Relaxed surfaces of GeNb4Se8 (R3m)

Miller indices refer to the conventional cell with roughly a = 6.9 Å, c = 21.2 Å. A slab's termination, or an adsorbate's site, needn't be the most stable one. Unless it was free, the lattice is the bulk crystal's, which may come from another functional.

A (0001) slab (2 Ge, 8 Nb and 16 Se atoms), relaxed in r2SCAN+rVV10 with the first 13 atoms held:
26
Lattice="6.9686 0 0 -3.4843 6.035 0 0 0 26.6251" pbc="T T F"
Se -1.695 3.045 10.781
Se 1.695 3.045 10.781
Se 0 5.98 10.781
Se 0 0 10.863
Ge 3.484 2.012 12.369
Se 0 4.023 14.257
Se 1.738 1.004 14.374
Se 5.23 1.004 14.374
Se 3.484 4.028 14.374
Nb 0 0 16.013
Nb -1.649 3.071 15.991
Nb 1.649 3.071 15.991
Nb 0 5.928 15.991
Se 0 0 7.404
Se -1.734 3.022 7.511
Se 1.734 3.022 7.511
Se 0 6.025 7.511
Nb 0 1.904 9.125
Nb 3.484 2.012 9.123
Nb -1.836 5.083 9.125
Nb 1.836 5.083 9.125
Se 1.809 1.045 17.654
Se 5.159 1.045 17.654
Se 3.484 3.946 17.654
Se 0 4.023 17.725
Ge 0 0 19.037

A (0001) slab (4 Ge, 16 Nb and 32 Se atoms), relaxed in r2SCAN+rVV10 with the first 18 atoms held:
52
Lattice="6.9686 0 0 0 12.0699 0 0 0 28.5131" pbc="T T F"
Se 0 1.957 12.669
Se 1.79 5.057 12.669
Se 5.179 5.057 12.669
Se 3.484 7.992 12.669
Se 1.695 11.092 12.669
Se 5.274 11.092 12.669
Se 3.484 2.012 12.751
Se 0 8.047 12.751
Ge 0 4.023 14.257
Ge 3.484 10.058 14.257
Se 0 0 16.145
Se 3.484 6.035 16.145
Se 3.484 0.004 16.262
Se 1.746 3.015 16.262
Se 5.223 3.015 16.262
Se 0 6.039 16.262
Se 1.738 9.05 16.262
Se 5.23 9.05 16.262
Ge 0 0.008 7.89
Se 3.484 2.007 9.319
Se 0 8.052 9.306
Se 1.749 11.05 9.35
Se 5.219 11.05 9.35
Se 0 2.022 9.359
Se 1.752 5.047 9.396
Se 5.217 5.047 9.396
Se 3.484 8.028 9.395
Nb 1.823 1.044 11.035
Nb 5.146 1.044 11.035
Nb 3.484 3.935 11.019
Nb 0 4.063 11.03
Nb 1.655 7.092 11.017
Nb 5.313 7.092 11.017
Nb 0 9.963 11.032
Nb 3.484 10.023 11.041
Nb 0 1.898 17.869
Nb 3.484 2.011 17.926
Nb 1.815 5.089 17.874
Nb 5.154 5.089 17.874
Nb 3.484 7.961 17.883
Nb 0 8.055 17.92
Nb 1.644 11.103 17.876
Nb 5.324 11.103 17.876
Se 1.672 3.059 19.544
Se 5.297 3.059 19.544
Se 0 6.034 19.525
Se 1.757 9.065 19.525
Se 5.211 9.065 19.525
Se 3.484 6.056 19.6
Se 3.484 11.976 19.552
Se 0 12.053 19.609
Ge 3.484 1.999 20.934
